Relaxed point defects in LaZnOP (P4/nmm)

Each is one defect in a periodic cell, named by the atoms that it adds and removes. Nearby atoms may have rearranged, and its site needn't be the most stable one. Unless it was free, the lattice is the bulk crystal's, which may come from another functional.

La in place of one O atom (La17O15P16Zn16, charge +1), loosely relaxed in r2SCAN:
64
Lattice="-8.0585 -8.0585 0 8.0585 -8.0585 0 0 -8.0585 8.9379" pbc="T T T"
O -2.984 -13.121 0
O -0.991 -11.1 0.003
O 1.023 -9.062 0.004
O 5.073 -9.038 -0.001
O -1.005 -7.05 0.013
O 3.044 -7.05 0.049
O 1.025 -5.041 0.001
O -0.992 -3.001 0.001
O -0.836 -15.108 0.1
La 1.044 -11.081 1.231
La -3.002 -7.051 1.246
La 1.043 -3.022 1.225
La -2.991 -11.09 1.309
La 5.067 -11.069 1.309
La 1.01 -7.051 1.285
La 5.073 -7.05 1.278
La 0.794 -15.11 2.002
P -1.066 -9.09 2.949
P -5.01 -13.051 2.993
P 2.991 -13.123 3.048
P 3.052 -9.108 2.993
P -5.071 -9.042 3.047
P -1.066 -5.011 2.95
P -1.063 -17.136 3.151
P -1.063 -13.087 3.153
Zn 0.996 -9.145 4.337
Zn -1.122 -7.052 4.284
Zn 3.039 -7.049 4.332
Zn 0.994 -4.955 4.344
Zn 3.023 -11.123 4.42
Zn 7.072 -11.131 4.429
Zn -5.036 -11.04 4.423
Zn -0.985 -11.029 4.428
Zn 3.04 -15.113 4.522
Zn -3.069 -13.09 4.519
Zn 5.019 -13.134 4.461
Zn 4.989 -9.069 4.52
Zn -3.042 -9.027 4.46
Zn 1.003 -17.171 4.588
Zn -1.109 -15.114 4.615
Zn 1.005 -13.053 4.588
P 0.905 -7.051 5.531
P 1.015 -19.173 5.906
P 0.996 -15.111 5.922
P 5.053 -15.11 5.906
P 5.076 -11.145 5.87
P -2.982 -11.015 5.871
P 1.017 -11.046 5.902
P -3.136 -15.109 5.975
La -4.763 -17.483 7.466
La -4.763 -12.735 7.466
La -1.094 -21.087 7.654
La -0.956 -17.115 7.695
La 3.034 -17.049 7.684
La 3.036 -13.169 7.683
La -0.954 -13.103 7.693
La -1.095 -9.13 7.656
La -6.54 -15.109 8.182
O 1.09 -21.126 8.873
O 3.084 -19.075 8.926
O -3.024 -17.128 8.918
O -3.023 -13.09 8.918
O 3.085 -11.144 8.925
O 1.09 -9.092 8.872

La in place of one O atom (La17O15P16Zn16, charge +3), loosely relaxed in r2SCAN:
64
Lattice="-8.0585 -8.0585 0 8.0585 -8.0585 0 0 -8.0585 8.9379" pbc="T T T"
O -2.972 -13.132 0.001
O -0.988 -11.098 0.003
O 1.026 -9.055 0.008
O 5.085 -9.029 0.004
O -1.015 -7.051 0.022
O 1.025 -5.048 0.006
O -0.989 -3.007 0.003
O -0.786 -15.11 0.075
O 3.046 -7.051 0.052
La 1.055 -11.07 1.222
La -2.998 -7.051 1.242
La 1.054 -3.034 1.217
La -2.989 -11.096 1.306
La 5.067 -11.066 1.307
La 1.015 -7.051 1.287
La 5.083 -7.05 1.26
La 0.826 -15.11 2.042
P -1.057 -9.106 2.94
P -1.06 -4.99 2.94
P -5.018 -13.057 2.996
P 2.986 -13.119 3.017
P 3.041 -9.104 2.995
P -5.072 -9.045 3.016
P -1.066 -17.124 3.127
P -1.065 -13.099 3.13
Zn 0.992 -9.153 4.327
Zn -1.141 -7.047 4.282
Zn 0.99 -4.938 4.325
Zn 5.022 -13.119 4.427
Zn 3.019 -11.118 4.424
Zn -5.038 -11.044 4.425
Zn -3.033 -9.041 4.423
Zn 3.032 -7.051 4.375
Zn 3.054 -15.112 4.537
Zn -3.08 -13.097 4.504
Zn 7.075 -11.113 4.459
Zn -0.979 -11.046 4.457
Zn 4.977 -9.065 4.503
Zn 1.015 -17.175 4.556
Zn 1.015 -13.047 4.56
Zn -1.138 -15.114 4.669
P 0.879 -7.046 5.526
P 1.024 -19.141 5.912
P 0.982 -15.112 5.901
P 5.05 -15.11 5.897
P 1.025 -11.075 5.911
P 5.075 -11.131 5.875
P -2.981 -11.029 5.872
P -3.169 -15.111 6.009
La -4.773 -17.509 7.5
La -4.773 -12.708 7.5
La -1.1 -21.063 7.66
La -0.958 -17.112 7.722
La 3.036 -17.035 7.7
La 3.035 -13.184 7.7
La -0.958 -13.109 7.72
La -1.101 -9.161 7.663
La -6.598 -15.109 8.148
O 1.128 -21.113 8.85
O 3.092 -19.054 8.928
O -6.931 -17.164 8.85
O -3.039 -17.133 8.928
O -3.039 -13.087 8.927
O 3.093 -11.165 8.927

La in place of one O atom (La17O15P16Zn16, charge +5), loosely relaxed in r2SCAN:
64
Lattice="-8.0585 -8.0585 0 8.0585 -8.0585 0 0 -8.0585 8.9379" pbc="T T T"
O -2.969 -13.144 0.009
O -0.985 -11.099 0.002
O 5.091 -9.016 0.007
O -1.001 -7.05 0.022
O 3.032 -7.05 0.044
O -0.985 -3.001 0
O -0.789 -15.108 0.17
La -3.006 -11.094 1.24
La 1.064 -11.064 1.188
La 5.053 -11.067 1.239
La 1.064 -3.038 1.186
La -2.828 -7.051 1.345
La 1.027 -7.051 1.279
La 5 -7.051 1.288
La 0.535 -15.11 2.061
P 2.945 -13.179 2.944
P -5.11 -8.982 2.944
P -5.058 -13.077 3.024
P -1.008 -9.057 2.976
P 3 -9.085 3.024
P -1.009 -5.044 2.98
P -1.107 -17.139 3.144
P -1.107 -13.083 3.145
Zn 5.008 -13.17 4.368
Zn 2.992 -11.171 4.351
Zn -5.062 -10.989 4.351
Zn 0.997 -9.106 4.417
Zn -3.045 -8.99 4.366
Zn -1.048 -7.051 4.441
Zn 2.984 -7.052 4.437
Zn 0.998 -4.998 4.419
Zn 0.992 -17.149 4.525
Zn 3.009 -15.111 4.492
Zn -3.105 -13.068 4.483
Zn 0.989 -13.07 4.527
Zn 7.075 -11.148 4.458
Zn -0.985 -11.012 4.454
Zn 4.953 -9.095 4.484
Zn -1.191 -15.114 4.721
P 5.068 -11.204 5.811
P -2.989 -10.957 5.811
P 1.013 -19.113 5.883
P 0.946 -15.11 5.902
P 5.025 -15.11 5.888
P 1.01 -11.104 5.884
P 0.948 -7.053 5.853
P -3.232 -15.11 6.037
La -4.799 -17.693 7.301
La -4.798 -12.525 7.302
La -1.011 -21.163 7.722
La -0.977 -17.115 7.718
La 3.047 -17.005 7.677
La 3.047 -13.213 7.676
La -0.977 -13.103 7.717
La -1.008 -9.053 7.723
La -5.921 -15.109 8.441
O 1.228 -21.248 8.839
O -6.828 -17.029 8.84
O 3.078 -19.03 8.888
O 1.013 -17.118 8.927
O -3.184 -17.027 8.887
O -3.183 -13.192 8.886
O 1.012 -13.101 8.925
O 3.078 -11.188 8.887

La in place of one O atom (La17O15P16Zn16, charge +2, atomic moments summing to 0.5 μB), loosely relaxed in r2SCAN:
64
Lattice="-8.0585 -8.0585 0 8.0585 -8.0585 0 0 -8.0585 8.9379" pbc="T T T"
O -2.951 -13.154 0.008
O -0.99 -11.088 -0.001
O 5.109 -9.009 0.007
O 3.058 -7.052 0.058
O -0.705 -15.111 0.178
La 1.056 -11.059 1.204
La 1.056 -3.044 1.201
La -2.987 -11.092 1.28
La 5.071 -11.071 1.281
La -2.941 -7.052 1.257
La 1.015 -7.051 1.264
La 5.074 -7.052 1.3
La 0.607 -15.108 2.254
P -5.05 -13.075 3.008
P 2.964 -13.142 2.985
P 3.007 -9.086 3.006
P -5.093 -9.017 2.98
P -1.034 -9.035 2.961
P -1.032 -5.065 2.959
P -1.123 -17.198 3.18
P -1.124 -13.019 3.181
Zn 5.017 -13.159 4.403
Zn 7.067 -11.187 4.431
Zn 3.004 -11.138 4.362
Zn -5.05 -11.02 4.361
Zn -0.993 -10.972 4.431
Zn 0.993 -9.098 4.393
Zn -3.043 -8.999 4.402
Zn 3.008 -7.051 4.38
Zn -1.056 -7.048 4.37
Zn 0.994 -5.003 4.394
Zn 3.055 -15.11 4.502
Zn -3.109 -13.058 4.521
Zn 4.948 -9.101 4.516
Zn 0.981 -17.211 4.562
Zn 0.976 -13.009 4.569
Zn -1.214 -15.109 4.661
P 0.941 -7.051 5.742
P 0.972 -15.111 5.839
P 5.06 -11.201 5.841
P -2.999 -10.957 5.843
P 1.019 -19.159 5.893
P 5.052 -15.11 5.892
P 1.017 -11.058 5.894
P -3.191 -15.11 5.999
La -4.786 -17.578 7.382
La -4.787 -12.642 7.384
La -1.032 -21.115 7.681
La -0.965 -17.119 7.683
La 3.065 -17.024 7.678
La 3.065 -13.197 7.677
La -0.965 -13.1 7.682
La -1.031 -9.105 7.679
La -6.325 -15.11 8.446
O 1.146 -21.075 8.773
O 1.147 -9.146 8.772
O 3.1 -19.035 8.91
O -3.072 -17.114 8.881
O 1.024 -17.112 8.911
O -1.008 -15.109 8.929
O -3.072 -13.107 8.881
O 1.024 -13.108 8.909
O 3.1 -11.186 8.908
O -0.99 -11.073 8.936

La in place of one O atom (La17O15P16Zn16, charge +4, atomic moments summing to 0.5 μB), loosely relaxed in r2SCAN:
64
Lattice="-8.0585 -8.0585 0 8.0585 -8.0585 0 0 -8.0585 8.9379" pbc="T T T"
O -2.961 -13.144 0.007
O -0.988 -11.096 0.006
O 1.026 -9.051 0.002
O 5.098 -9.015 0.007
O -1.01 -7.05 0.015
O 1.026 -5.049 0
O -0.987 -3.005 0.005
O -0.727 -15.109 0.077
O 3.05 -7.05 0.057
La 1.056 -11.06 1.211
La 1.057 -3.04 1.211
La -2.984 -11.103 1.293
La 5.077 -11.056 1.294
La 5.077 -7.05 1.266
La -2.951 -7.05 1.251
La 1.013 -7.05 1.287
La 0.731 -15.11 2.106
P -1.05 -9.096 2.944
P -1.051 -5.004 2.947
P -5.02 -13.071 2.998
P 2.965 -13.137 3.005
P 3.043 -9.09 2.995
P -5.093 -9.027 3.003
P -1.068 -17.118 3.142
P -1.068 -13.101 3.142
Zn 0.996 -9.139 4.327
Zn -1.136 -7.051 4.326
Zn 0.993 -4.965 4.337
Zn 5.013 -13.133 4.405
Zn 3.009 -11.125 4.408
Zn -5.048 -11.038 4.409
Zn -3.043 -9.027 4.402
Zn 3.01 -7.051 4.39
Zn 3.04 -15.114 4.538
Zn -3.087 -13.093 4.497
Zn 7.077 -11.128 4.465
Zn -0.98 -11.033 4.463
Zn 4.972 -9.068 4.498
Zn 1.008 -17.18 4.566
Zn 1.008 -13.048 4.569
Zn -1.169 -15.109 4.701
P 0.875 -7.054 5.592
P 1.022 -19.149 5.905
P 0.961 -15.113 5.91
P 5.031 -15.11 5.899
P 5.068 -11.152 5.852
P 1.022 -11.071 5.902
P -2.988 -11.008 5.851
P -3.207 -15.109 6.033
La -4.772 -17.581 7.453
La -4.77 -12.636 7.454
La -1.072 -21.079 7.668
La -0.961 -17.117 7.721
La 3.043 -17.023 7.695
La 3.043 -13.196 7.693
La -0.96 -13.101 7.72
La -1.072 -9.139 7.667
La -6.481 -15.108 8.195
O 1.151 -21.11 8.819
O 1.151 -9.107 8.819
O 3.098 -19.035 8.926
O -3.067 -17.122 8.917
O -3.066 -13.096 8.917
O 3.097 -11.183 8.924

La in place of one P atom (La17O16P15Zn16, charge +2), loosely relaxed in r2SCAN:
64
Lattice="-8.0585 -8.0585 0 8.0585 -8.0585 0 0 -8.0585 8.9379" pbc="T T T"
O -1.004 -15.109 0.002
O -2.98 -13.065 0.013
O 1.003 -13.083 -0.001
O 3.039 -11.087 0.013
O -3.071 -9.089 0.029
O 5.071 -9.094 0.025
O -3.081 -5.005 0.041
O -1.048 -3.008 0.008
O 1.005 -1.024 -0.001
La 1.002 -11.038 1.167
La -3.046 -7.052 1.231
La 5.007 -7.048 1.192
La 1.004 -3.078 1.163
La 0.999 -15.114 1.295
La -3.032 -11.089 1.335
La 5.026 -11.067 1.344
La 0.936 -7.05 1.535
P -0.982 -17.096 3.017
P 3.003 -13.153 3.037
P -5.073 -13.141 2.972
P -1.019 -13.082 2.962
P -5.016 -9.052 2.987
P -0.962 -9.032 2.984
P 2.993 -9.038 2.981
P -0.974 -5.065 2.988
Zn -2.987 -17.042 4.403
Zn 1.048 -17.038 4.421
Zn -2.994 -13.169 4.382
Zn 0.969 -13.189 4.412
Zn 5.02 -13.178 4.411
Zn -5.061 -11.076 4.374
Zn -0.975 -11.096 4.391
Zn 2.987 -11.105 4.391
Zn 7.092 -11.06 4.399
Zn -3.033 -8.99 4.4
Zn -5.03 -15.112 4.51
Zn -7.039 -13.076 4.455
Zn 1.022 -9.092 4.458
Zn -0.975 -7.052 4.516
Zn -0.831 -15.081 4.679
Zn 2.858 -15.153 4.756
P -3.018 -11.087 5.779
P 5.043 -11.071 5.78
P 1.021 -19.074 5.867
P -3.057 -15.099 5.897
P 5.143 -15.117 5.904
P 1.005 -11.16 5.871
P 1.033 -7.055 5.896
La 0.983 -15.08 7.366
La -1.271 -17.325 7.632
La 3.273 -17.321 7.59
La -1.285 -12.891 7.641
La 3.297 -12.888 7.592
La -0.96 -21.194 7.673
La -5.083 -17.085 7.681
La -5.085 -13.129 7.684
La -0.965 -9.026 7.682
O 3.014 -15.103 8.626
O 0.992 -17.02 8.671
O 0.998 -13.171 8.682
O -0.986 -15.109 8.794
O -5.013 -19.129 8.937
O -1.036 -19.148 8.936
O -5.051 -15.109 8.932

La in place of one P atom (La17O16P15Zn16, charge +4), loosely relaxed in r2SCAN:
64
Lattice="-8.0585 -8.0585 0 8.0585 -8.0585 0 0 -8.0585 8.9379" pbc="T T T"
O -2.989 -13.06 0.032
O -1.033 -11.102 0.033
O 3.052 -11.118 0.044
O -5.007 -11.041 0.043
O -3.05 -9.091 0.043
O 5.067 -9.099 0.033
O -3.051 -5.009 0.042
O -1.036 -2.999 0.032
La 1.004 -11.059 1.2
La -3.01 -7.05 1.202
La 4.995 -7.049 1.178
La 1.003 -3.046 1.196
La 0.995 -15.111 1.257
La -3.016 -11.078 1.36
La 5.042 -11.082 1.363
La 0.95 -7.058 1.579
P -0.993 -17.112 2.999
P -5.07 -13.123 2.991
P -0.995 -13.108 2.996
P 2.994 -13.112 2.994
P -5.064 -9.046 2.997
P -0.985 -9.037 3
P 2.993 -9.037 2.991
P -0.982 -5.066 3.001
Zn -0.968 -19.126 4.426
Zn -3.014 -17.079 4.415
Zn 1 -17.044 4.417
Zn -0.93 -15.11 4.417
Zn 2.963 -15.105 4.373
Zn 0.998 -13.172 4.411
Zn -3.017 -13.142 4.411
Zn 5.027 -13.134 4.415
Zn -5.077 -11.077 4.424
Zn -0.969 -11.094 4.424
Zn 2.982 -11.085 4.422
Zn -3.032 -9.028 4.417
Zn -5.009 -15.11 4.481
Zn -7.046 -13.073 4.473
Zn 1.013 -9.088 4.468
Zn -1.042 -7.052 4.489
P -3.018 -11.088 5.795
P 5.04 -11.076 5.795
P 1.011 -19.056 5.887
P -2.931 -15.109 5.895
P 4.937 -15.109 5.894
P 1.011 -11.161 5.884
P 1.009 -7.053 5.897
La 1.055 -15.107 7.409
La 3.277 -17.399 7.639
La -1.254 -12.866 7.649
La 3.281 -12.818 7.639
La -0.968 -21.186 7.693
La -1.253 -17.351 7.651
La -5.073 -17.082 7.698
La -5.074 -13.137 7.699
La -0.97 -9.031 7.693
O 1.012 -17.046 8.674
O -0.914 -15.11 8.722
O 2.962 -15.109 8.651
O 1.012 -13.169 8.663
O 1.003 -21.142 8.928
O -5.027 -15.11 8.931
O 7.036 -15.109 8.927
O 1.003 -9.078 8.927

La in place of one P atom (La17O16P15Zn16, charge +6), loosely relaxed in r2SCAN:
64
Lattice="-8.0585 -8.0585 0 8.0585 -8.0585 0 0 -8.0585 8.9379" pbc="T T T"
O -1.024 -15.108 0.028
O 1.003 -13.08 0.026
O -7.054 -9.079 0.025
O -5.023 -7.051 0.025
O -2.991 -13.066 0.055
O -1.034 -11.107 0.053
O 3.049 -11.118 0.064
O -5.008 -11.044 0.063
O -3.054 -9.091 0.058
O 5.068 -9.096 0.053
O -3.055 -5.012 0.06
O -1.034 -2.996 0.053
La 1.006 -11.032 1.177
La -2.984 -7.053 1.185
La 4.979 -7.055 1.167
La 1.004 -3.068 1.173
La 1.002 -15.11 1.286
La -3.019 -11.076 1.367
La 5.04 -11.081 1.364
La 0.97 -7.05 1.498
P -5.071 -13.121 2.99
P -0.982 -9.042 2.997
P 2.987 -9.038 2.989
P -0.983 -5.062 2.997
P -0.987 -17.096 3.054
P -0.984 -13.122 3.056
P 2.996 -13.13 3.055
P -5.061 -9.031 3.053
Zn 1.009 -17.362 4.265
Zn -1.25 -15.109 4.278
Zn 3.26 -15.11 4.281
Zn 1.01 -12.86 4.274
Zn -3.066 -13.095 4.44
Zn 5.075 -13.093 4.448
Zn -2.983 -9.063 4.446
Zn 4.991 -9.061 4.44
Zn -5.04 -11.12 4.459
Zn 7.052 -11.116 4.467
Zn -1.005 -11.045 4.472
Zn 3.019 -11.039 4.459
Zn 1.01 -9.064 4.463
Zn -1 -7.053 4.464
Zn 3.015 -7.052 4.463
Zn 1.009 -5.039 4.464
P -3.021 -11.085 5.833
P 5.038 -11.072 5.833
P 1.01 -19.083 5.902
P -2.963 -15.108 5.91
P 4.975 -15.109 5.918
P 1.011 -11.135 5.905
P 1.01 -7.051 5.91
La 1.046 -15.111 7.291
La -0.957 -21.198 7.715
La -1.267 -17.367 7.66
La 3.288 -17.403 7.658
La -5.082 -17.075 7.721
La -5.083 -13.145 7.721
La -1.267 -12.852 7.663
La 3.287 -12.816 7.652
La -0.957 -9.02 7.72
O 1.012 -17.015 8.598
O -0.891 -15.11 8.638
O 2.914 -15.109 8.573
O 1.013 -13.205 8.601

La in place of one P atom (La17O16P15Zn16, charge -2), loosely relaxed in r2SCAN:
64
Lattice="-8.0585 -8.0585 0 8.0585 -8.0585 0 0 -8.0585 8.9379" pbc="T T T"
O -1.003 -15.108 0.039
O 1.011 -13.103 0.002
O -5.04 -11.076 0.033
O -1.047 -11.148 0.039
O 3.017 -11.084 0.031
O -7.046 -9.058 0.002
O -3.05 -9.12 0.031
O -5.021 -7.051 0.007
O -3.052 -4.984 0.031
O -1.048 -2.954 0.038
La 0.996 -11.073 1.249
La -3.008 -7.051 1.246
La 4.99 -7.052 1.201
La 0.995 -3.029 1.247
La 1.018 -15.11 1.347
La 4.997 -11.042 1.349
La -3.062 -11.119 1.352
La 0.981 -7.052 1.375
P -1.01 -17.171 2.945
P -1.013 -13.05 2.941
P -5.042 -13.15 3.02
P 3.003 -13.097 3.034
P -5.06 -9.063 3.03
P -0.961 -9.047 3.004
P 3.018 -9.015 3.023
P -0.959 -5.055 3.005
Zn -0.92 -19.114 4.392
Zn -2.944 -17.072 4.422
Zn -0.77 -15.106 4.4
Zn 5.021 -13.166 4.41
Zn -2.946 -13.146 4.417
Zn -5.084 -11.062 4.388
Zn -0.923 -11.106 4.385
Zn 2.975 -11.099 4.397
Zn -3.045 -8.993 4.405
Zn -4.977 -15.111 4.506
Zn -7.027 -13.133 4.512
Zn 1.029 -9.028 4.511
Zn -0.93 -7.052 4.462
Zn 1.047 -16.959 4.744
Zn 1.045 -13.253 4.744
Zn 2.815 -15.099 4.858
P -3.008 -11.074 5.796
P 5.053 -11.086 5.8
P 1.021 -19.24 5.895
P -2.876 -15.108 5.885
P 5.172 -15.111 5.878
P 1.016 -10.98 5.894
P 1.08 -7.052 5.935
La 0.656 -15.11 7.128
La -1.2 -17.414 7.642
La 3.151 -17.265 7.585
La 3.154 -12.953 7.588
La -1.2 -12.805 7.646
La -0.97 -21.216 7.663
La -5.073 -17.11 7.69
La -5.074 -13.109 7.688
La -0.97 -9 7.668
O 0.966 -17.107 8.724
O 2.902 -15.11 8.686
O 0.969 -13.116 8.725
O 5.03 -17.118 8.923
O -0.999 -15.111 8.929
O 5.032 -13.101 8.924

La in place of one P atom (La17O16P15Zn16, charge +3, atomic moments summing to 0.5 μB), loosely relaxed in r2SCAN:
64
Lattice="-8.0585 -8.0585 0 8.0585 -8.0585 0 0 -8.0585 8.9379" pbc="T T T"
O -2.989 -13.061 0.027
O -5.009 -11.057 0.024
O -1.039 -11.096 0.023
O 3.049 -11.102 0.026
O -3.063 -9.092 0.041
O 5.07 -9.099 0.029
O -3.063 -5.009 0.041
O -1.039 -3.005 0.022
La 1.004 -11.046 1.182
La -3.028 -7.05 1.215
La 5.001 -7.05 1.184
La 1.005 -3.059 1.178
La 0.994 -15.109 1.271
La -3.026 -11.084 1.353
La 5.034 -11.077 1.354
La 0.943 -7.053 1.547
P -0.995 -17.113 2.998
P -5.068 -13.126 2.982
P -0.999 -13.109 2.998
P 3.017 -13.131 3.006
P -5.044 -9.028 3.006
P -0.975 -9.041 2.991
P 2.991 -9.034 2.981
P -0.975 -5.063 2.989
Zn -0.968 -19.124 4.415
Zn -3.003 -17.064 4.401
Zn 1.007 -17.043 4.418
Zn -3.006 -13.155 4.404
Zn 1.006 -13.173 4.41
Zn 5.03 -13.153 4.414
Zn -5.07 -11.068 4.4
Zn -0.968 -11.097 4.414
Zn 2.989 -11.092 4.4
Zn -3.03 -9.008 4.413
Zn -5.019 -15.11 4.496
Zn -7.042 -13.074 4.458
Zn 1.016 -9.087 4.459
Zn -1.017 -7.051 4.499
Zn -0.876 -15.11 4.551
Zn 2.899 -15.11 4.562
P -3.018 -11.086 5.79
P 5.04 -11.074 5.789
P 1.015 -19.063 5.878
P -3.005 -15.11 5.896
P 5.049 -15.11 5.902
P 1.015 -11.156 5.877
P 1.017 -7.051 5.89
La 1.025 -15.109 7.381
La 3.28 -17.363 7.619
La -1.265 -17.337 7.644
La -1.267 -12.881 7.643
La 3.278 -12.855 7.616
La -0.967 -21.19 7.69
La -5.08 -17.083 7.694
La -5.079 -13.135 7.695
La -0.968 -9.028 7.689
O 2.987 -15.109 8.637
O 1.004 -17.042 8.671
O -0.95 -15.11 8.748
O 1.003 -13.176 8.663
O 1.003 -21.138 8.934
O -5.039 -15.109 8.933
O 7.042 -15.109 8.934
O 1.002 -9.08 8.934

La in place of one P atom (La17O16P15Zn16, charge +5, atomic moments summing to 0.4 μB), loosely relaxed in r2SCAN:
64
Lattice="-8.0585 -8.0585 0 8.0585 -8.0585 0 0 -8.0585 8.9379" pbc="T T T"
O -2.99 -13.063 0.049
O 1.006 -13.082 0
O -1.034 -11.105 0.047
O 5.068 -9.098 0.048
O 7.036 -7.051 0.007
O -5.025 -7.048 0.004
O -1.034 -2.997 0.048
O 1.004 -1.018 0.003
O 3.053 -11.118 0.056
O -5.007 -11.041 0.058
O -3.053 -9.09 0.055
O -3.053 -5.01 0.054
La 1.007 -11.047 1.188
La 4.99 -7.052 1.178
La -2.999 -7.049 1.197
La 1.004 -3.055 1.19
La 0.999 -15.108 1.273
La -3.018 -11.077 1.366
La 5.041 -11.082 1.368
La 0.961 -7.051 1.535
P -0.994 -17.111 3.018
P -5.072 -13.125 2.992
P -0.997 -13.107 3.018
P 3 -13.118 3.019
P -5.06 -9.042 3.02
P -0.981 -9.04 3
P 2.987 -9.036 2.99
P -0.982 -5.065 3.001
Zn 1.002 -17.183 4.342
Zn -1.075 -15.109 4.332
Zn 3.098 -15.109 4.322
Zn 1.002 -13.032 4.339
Zn -3.042 -13.122 4.425
Zn 5.051 -13.118 4.432
Zn -5.062 -11.098 4.438
Zn 2.996 -11.063 4.435
Zn 7.072 -11.092 4.449
Zn -3.006 -9.044 4.428
Zn 5.018 -9.04 4.421
Zn -5.025 -15.111 4.473
Zn -7.049 -13.086 4.469
Zn -0.986 -11.07 4.451
Zn 1.011 -9.076 4.468
Zn -1.021 -7.053 4.476
P -3.022 -11.086 5.811
P 5.036 -11.074 5.81
P 1.011 -19.063 5.889
P -2.934 -15.111 5.895
P 4.946 -15.111 5.902
P 1.012 -11.156 5.891
P 1.01 -7.052 5.907
La 1.049 -15.11 7.352
La -0.969 -21.189 7.705
La -1.26 -17.359 7.661
La 3.283 -17.4 7.652
La -5.072 -17.081 7.708
La -5.071 -13.134 7.702
La -1.258 -12.86 7.662
La 3.283 -12.818 7.655
La -0.969 -9.029 7.705
O 1.013 -17.033 8.64
O 2.938 -15.11 8.62
O 1.013 -13.187 8.643
O -0.903 -15.11 8.688

La in place of one P atom (La17O16P15Zn16, charge -1, atomic moments summing to 0.5 μB), loosely relaxed in r2SCAN:
64
Lattice="-8.0585 -8.0585 0 8.0585 -8.0585 0 0 -8.0585 8.9379" pbc="T T T"
O -1.001 -15.109 0.042
O 1.01 -13.102 0.012
O -5.04 -11.077 0.028
O -1.049 -11.145 0.037
O 3.019 -11.083 0.028
O -7.048 -9.059 0.012
O -3.057 -9.118 0.036
O -5.023 -7.051 0.009
O -3.056 -4.983 0.037
O -1.05 -2.956 0.038
La 1 -11.073 1.233
La -3.013 -7.051 1.249
La 4.989 -7.051 1.199
La 1 -3.03 1.233
La 1.023 -15.11 1.34
La -3.064 -11.121 1.351
La 4.994 -11.038 1.351
La 0.986 -7.051 1.371
P -1.012 -17.167 2.944
P -1.012 -13.055 2.944
P -5.04 -13.15 3.009
P 3.009 -13.086 3.025
P -5.05 -9.081 3.018
P -0.955 -9.043 2.995
P 3.019 -9.012 3.012
P -0.956 -5.057 2.996
Zn -0.925 -19.115 4.402
Zn -2.948 -17.071 4.409
Zn -0.77 -15.111 4.424
Zn 5.018 -13.166 4.395
Zn -2.948 -13.146 4.407
Zn -5.081 -11.07 4.404
Zn -0.927 -11.103 4.397
Zn 2.976 -11.094 4.407
Zn -3.043 -8.993 4.389
Zn -4.977 -15.109 4.51
Zn -7.023 -13.126 4.492
Zn 1.033 -9.03 4.493
Zn -0.93 -7.05 4.472
Zn 1.06 -16.976 4.713
Zn 1.053 -13.246 4.721
Zn 2.812 -15.106 4.886
P -3.009 -11.075 5.803
P 5.05 -11.084 5.804
P 1.018 -19.234 5.901
P -2.876 -15.108 5.891
P 5.168 -15.111 5.879
P 1.015 -10.982 5.899
P 1.084 -7.049 5.935
La 0.662 -15.112 7.144
La 3.162 -17.265 7.593
La 3.162 -12.953 7.594
La -0.973 -21.221 7.681
La -1.215 -17.407 7.659
La -5.079 -17.106 7.7
La -5.078 -13.112 7.701
La -1.213 -12.812 7.659
La -0.972 -8.998 7.681
O 0.965 -17.101 8.706
O 2.894 -15.11 8.685
O 0.966 -13.119 8.704
O 5.034 -17.117 8.928
O -0.999 -15.11 8.923
O 5.034 -13.102 8.929

Zn in place of one O atom (La16O15P16Zn17, charge +2), loosely relaxed in r2SCAN:
64
Lattice="-8.0585 -8.0585 0 8.0585 -8.0585 0 0 -8.0585 8.9379" pbc="T T T"
O -3.009 -13.11 0.018
O -0.986 -11.105 0.007
O 3.049 -11.039 0.004
O 1.013 -9.074 0.016
O 5.049 -9.051 0.015
O -1.02 -7.052 0.026
O 3.024 -7.052 0.034
O 1.014 -5.029 0.016
O 3.049 -3.063 0.004
O -0.986 -2.997 0.007
O -0.981 -15.109 0.091
La 1.035 -11.124 1.218
La -3.001 -7.053 1.205
La 1.035 -2.98 1.217
La -3 -11.098 1.268
La 5.058 -11.063 1.268
La 1.005 -7.052 1.264
La 5.016 -7.053 1.289
La 0.809 -15.109 1.615
P -5.045 -13.087 3.03
P 3 -13.127 2.997
P -1.022 -9.067 3
P 3.014 -9.074 3.03
P -5.059 -9.032 2.994
P -1.023 -5.034 3
P -1.025 -17.123 3.063
P -1.025 -13.097 3.066
Zn 5.024 -13.122 4.431
Zn -7.057 -13.047 4.431
Zn 3.023 -11.119 4.431
Zn -5.036 -11.041 4.427
Zn 1.002 -9.114 4.431
Zn -3.034 -9.039 4.427
Zn -1.084 -7.05 4.427
Zn 1.009 -17.122 4.488
Zn -5.023 -15.11 4.474
Zn 3.013 -15.11 4.497
Zn -3.038 -13.1 4.47
Zn 1.009 -13.093 4.49
Zn -0.992 -11.061 4.472
Zn 7.065 -11.098 4.47
Zn 5.021 -9.06 4.47
Zn -1.066 -15.112 4.566
P 0.951 -7.051 5.812
P 1.023 -19.119 5.905
P 0.994 -15.109 5.921
P 5.021 -15.111 5.909
P 1.023 -11.098 5.908
P 5.063 -11.116 5.87
P -2.996 -11.043 5.87
P -3.06 -15.109 5.951
La -4.877 -17.415 7.51
La -4.876 -12.804 7.512
La -1.015 -21.169 7.72
La -0.968 -17.126 7.715
La 3.032 -17.065 7.705
La 3.034 -13.155 7.706
La -0.968 -13.093 7.717
La -1.013 -9.049 7.72
Zn -6.279 -15.11 8.003
O 1.059 -21.276 8.911
O -3.06 -17.114 8.912
O -6.998 -17.002 8.912
O -3.059 -13.106 8.914
